Relaxed point defects in GeS2 (I-42d)

Each is one defect in a periodic cell, named by the atoms that it adds and removes. Nearby atoms may have rearranged, and its site needn't be the most stable one. Unless it was free, the lattice is the bulk crystal's, which may come from another functional.

Ga in place of one Ge atom (GaGe23S48, charge +1), loosely relaxed in r2SCAN:
72
Lattice="0 0 17.0705 0 -18.8316 0 18.8316 0 0" pbc="T T T"
Ge 16.287 -0.387 0.013
S 14.511 -1.704 0.12
S 1.635 -3.934 0.161
Ge 0.379 -2.198 0.666
S 1.679 -0.422 1.456
S 18.34 -6.74 1.573
Ga 18.78 -17.609 1.775
Ge 0.263 -14.306 1.875
S 1.318 -12.348 1.854
Ge 0.579 -4.83 1.954
S 16.764 -18.469 2.055
S 18.116 -3.021 2.391
S 17.13 -10.032 2.552
S 17.215 -13.621 2.847
S 1.082 -16.085 2.913
S 1.997 -9.124 2.881
Ge 18.415 -11.743 3.173
Ge 0.681 -7.398 3.374
S 1.863 -5.498 3.63
S 14.78 -7.862 4.17
Ge 16.657 -9.021 4.502
S 4.01 -11.445 4.683
Ge 2.144 -10.236 4.823
S 18.342 -7.728 5.223
S 0.313 -11.474 5.258
S 12.162 -10.084 5.848
Ge 14.102 -8.98 5.991
S 6.457 -8.874 6.042
S 15.949 -10.247 6.217
Ge 4.636 -10.132 6.389
S 2.69 -9.021 6.601
S 9.923 -7.494 7.1
S 8.936 -11.255 7.174
Ge 11.644 -8.824 7.623
S 13.574 -7.694 7.735
Ge 7.205 -9.997 7.821
S 5.361 -11.214 8.194
S 7.689 -5.258 8.775
S 11.172 -13.495 8.909
Ge 8.882 -7.139 9.033
Ge 10.038 -11.572 9.081
S 11.376 -9.851 9.578
S 7.614 -8.862 9.687
S 8.74 -15.921 10.519
S 9.964 -2.689 10.454
Ge 8.829 -4.626 10.584
Ge 9.958 -14.038 10.697
S 10.077 -6.473 10.799
S 8.826 -12.117 10.879
S 7.395 -0.41 11.687
S 11.215 -18.289 11.799
Ge 8.705 -2.162 12.212
Ge 9.942 -16.518 12.293
S 7.549 -4.065 12.336
S 11.133 -14.647 12.504
S 5.259 -16.888 13.303
Ge 7.133 -18.13 13.58
S 13.393 -1.603 13.64
Ge 11.427 -0.52 13.739
S 8.842 -16.857 14.209
S 9.701 -1.865 14.184
S 2.668 -0.356 14.853
Ge 4.614 -18.025 15.075
S 6.429 -0.426 15.396
S 15.557 -17.828 15.509
Ge 13.811 -0.421 15.475
S 11.854 -18.189 15.606
S 18.107 -1.284 16.05
S 0.071 -16.876 16.535
Ge 2.144 -18.01 16.626
S 0.299 -14.859 16.705
S 3.934 -16.768 16.848

Ga in place of one Ge atom (GaGe23S48, atomic moments summing to 0.7 μB), loosely relaxed in r2SCAN:
72
Lattice="0 0 17.0705 0 -18.8316 0 18.8316 0 0" pbc="T T T"
Ge 16.306 -0.344 0.059
S 1.566 -3.95 0.235
S 14.429 -1.539 0.232
Ge 0.343 -2.162 0.729
S 1.685 -0.425 1.327
Ga 0.043 -17.551 1.557
S 18.282 -6.713 1.694
Ge 0.014 -14.285 1.966
S 1.137 -12.338 1.954
Ge 0.524 -4.783 2.039
S 16.881 -18.445 2.056
S 18.103 -2.974 2.494
S 17.115 -9.975 2.654
S 1.014 -16.028 2.863
S 1.961 -9.078 2.983
S 17.1 -13.571 3.189
Ge 18.332 -11.722 3.342
Ge 0.646 -7.348 3.474
S 1.826 -5.46 3.714
S 14.751 -7.802 4.247
Ge 16.634 -8.964 4.581
S 3.948 -11.437 4.733
Ge 2.098 -10.195 4.911
S 18.304 -7.675 5.329
S 0.27 -11.382 5.41
S 12.149 -10.067 5.885
S 6.442 -8.891 6.049
Ge 14.08 -8.944 6.045
S 15.914 -10.208 6.285
Ge 4.616 -10.141 6.424
S 2.703 -9.001 6.693
S 9.89 -7.503 7.103
S 8.948 -11.245 7.164
Ge 11.616 -8.809 7.652
Ge 7.202 -10.013 7.818
S 13.532 -7.666 7.792
S 5.378 -11.249 8.203
S 7.699 -5.26 8.791
S 11.218 -13.459 8.878
Ge 8.862 -7.155 9.04
Ge 10.038 -11.571 9.074
S 11.336 -9.832 9.606
S 7.589 -8.874 9.686
S 8.849 -15.953 10.441
S 10.117 -2.767 10.38
Ge 8.897 -4.637 10.568
Ge 10.007 -14.048 10.659
S 8.818 -12.157 10.847
S 10.085 -6.524 10.796
S 7.656 -0.379 11.518
S 11.372 -18.256 11.754
Ge 8.872 -2.146 12.125
Ge 10.04 -16.53 12.238
S 7.651 -4.01 12.31
S 11.187 -14.623 12.463
S 5.328 -17.068 13.153
Ge 7.233 -18.19 13.447
S 13.519 -1.536 13.687
Ge 11.553 -0.48 13.701
S 8.911 -16.876 14.118
S 9.852 -1.871 14.096
S 2.922 -0.8 14.629
Ge 4.691 -18.305 14.903
S 6.614 -0.592 15.195
S 11.877 -18.094 15.545
S 15.61 -17.766 15.541
Ge 13.852 -0.311 15.526
S 17.967 -1.468 16.082
Ge 2.048 -18.221 16.203
S 18.805 -16.69 16.467
S 3.944 -17.047 16.576
S 18.296 -14.704 16.887

Ga in place of one Ge atom (GaGe47S96, charge -1), relaxed in r2SCAN:
144
Lattice="18.8316 0 -17.0705 0 -18.8316 -17.0705 0 18.8316 -17.0705" pbc="T T T"
S 7.527 -0.425 -39.687
S 11.277 0.398 -39.699
Ge 8.767 -2.175 -39.058
Ge 10.081 2.161 -39.067
S 11.309 4.013 -38.809
S 13.446 -1.892 -38.053
Ge 11.618 -0.669 -37.768
Ge 7.249 0.655 -37.766
S 9.832 -1.876 -37.142
S 8.999 1.883 -37.143
S 16.005 0.513 -36.525
Ge 14.16 -0.694 -36.283
Ge 4.714 0.664 -36.28
S 6.577 -0.543 -36.007
S 12.273 0.525 -36.028
S 18.364 -1.952 -35.405
S 18.419 16.951 -35.413
Ge 2.177 0.656 -34.792
Ge 16.649 -0.672 -34.72
S 14.783 -1.941 -34.568
S 4.025 1.885 -34.541
S 16.945 -14.809 -33.746
S 16.912 4.075 -33.719
Ge 18.173 -16.659 -33.493
Ga 18.16 2.172 -33.482
S 1.878 -0.416 -32.869
S 16.961 0.336 -32.826
S 18.279 -6.572 -32.262
S 18.292 12.252 -32.278
Ge 18.164 -14.123 -32.006
Ge 18.171 4.652 -32.024
S 18.309 -2.832 -31.723
S 0.541 2.84 -31.737
S 18.288 15.986 -31.736
S 16.941 -9.839 -31.144
S 16.981 9.019 -31.143
Ge 18.17 -11.589 -30.52
Ge 18.174 7.201 -30.529
S 16.945 -13.444 -30.269
S 1.883 -5.386 -30.266
S 16.958 5.391 -30.242
S 14.809 -7.53 -29.478
S 4.021 7.528 -29.476
S 14.808 11.301 -29.465
Ge 16.662 -8.755 -29.222
Ge 16.667 10.064 -29.233
S 18.424 -7.552 -28.592
S 18.407 11.321 -28.595
S 12.255 -9.957 -28.011
S 6.58 -8.879 -28.013
S 12.263 8.868 -28.005
S 6.572 9.952 -28.008
Ge 4.701 -10.084 -27.75
Ge 14.123 -8.749 -27.742
Ge 4.704 8.745 -27.737
Ge 14.136 10.079 -27.735
S 15.986 -9.96 -27.469
S 2.854 -8.867 -27.465
S 15.995 8.876 -27.461
S 2.839 9.953 -27.466
S 9.005 -11.298 -26.878
S 9.831 -7.535 -26.877
S 8.997 7.526 -26.879
S 9.827 11.284 -26.883
Ge 7.236 -10.08 -26.261
Ge 11.589 -8.759 -26.254
Ge 7.241 8.75 -26.254
Ge 11.594 10.068 -26.257
S 5.393 -11.308 -26.009
S 13.439 -7.531 -26.003
S 5.39 7.525 -26
S 13.434 11.298 -25.994
S 11.306 -13.443 -25.209
S 7.527 -5.397 -25.206
S 11.3 5.386 -25.211
S 7.528 13.433 -25.216
Ge 10.075 -11.596 -24.956
Ge 8.754 -7.247 -24.954
Ge 10.074 7.235 -24.955
Ge 8.757 11.585 -24.961
S 11.298 -9.835 -24.332
S 7.539 -9.01 -24.333
S 11.289 8.997 -24.331
S 7.534 9.826 -24.332
S 9.954 15.986 -23.755
S 8.875 -15.991 -23.748
S 9.957 -2.848 -23.742
S 8.873 2.834 -23.744
Ge 10.087 -14.132 -23.47
Ge 8.748 -4.711 -23.469
Ge 10.081 4.699 -23.473
Ge 8.748 14.123 -23.478
S 8.879 -12.263 -23.198
S 9.956 -6.58 -23.2
S 8.872 6.566 -23.202
S 9.956 12.254 -23.206
S 7.551 -0.412 -22.608
S 11.301 0.412 -22.61
Ge 8.753 -2.174 -21.987
Ge 10.068 2.167 -21.981
S 7.531 -4.03 -21.731
S 11.3 4.019 -21.736
S 7.531 14.806 -21.741
S 5.394 -16.949 -20.946
S 13.441 -1.89 -20.941
S 5.395 1.874 -20.947
Ge 11.584 -0.666 -20.69
Ge 7.224 0.655 -20.674
S 9.84 -1.9 -20.065
S 9.011 1.863 -20.061
S 2.858 -0.582 -19.504
S 15.988 0.539 -19.474
S 2.844 18.289 -19.477
Ge 14.12 -0.67 -19.204
Ge 4.68 0.642 -19.199
S 6.583 -0.55 -18.932
S 12.255 0.536 -18.932
S 0.371 1.841 -18.41
S 0.418 -16.95 -18.345
Ge 2.097 0.677 -17.793
Ge 16.658 -0.663 -17.721
S 14.809 -1.889 -17.466
S 3.994 1.873 -17.498
S 1.875 -4.045 -16.673
S 1.886 14.803 -16.673
Ge 0.655 -2.16 -16.441
Ge 0.659 16.648 -16.416
S 1.926 -0.442 -15.862
S 16.95 0.415 -15.798
S 0.539 -12.258 -15.207
S 0.548 6.581 -15.187
Ge 0.665 -4.686 -14.936
Ge 0.664 14.111 -14.932
S 0.582 2.87 -14.635
S 1.865 -9.008 -14.077
S 1.906 9.849 -14.064
Ge 0.656 -7.227 -13.455
Ge 0.66 11.581 -13.443
S 1.888 -5.4 -13.189
S 4.019 7.527 -12.407
Ge 2.17 -10.071 -12.158
Ge 2.158 8.752 -12.144
S 0.417 -11.306 -11.529
S 0.398 7.577 -11.513
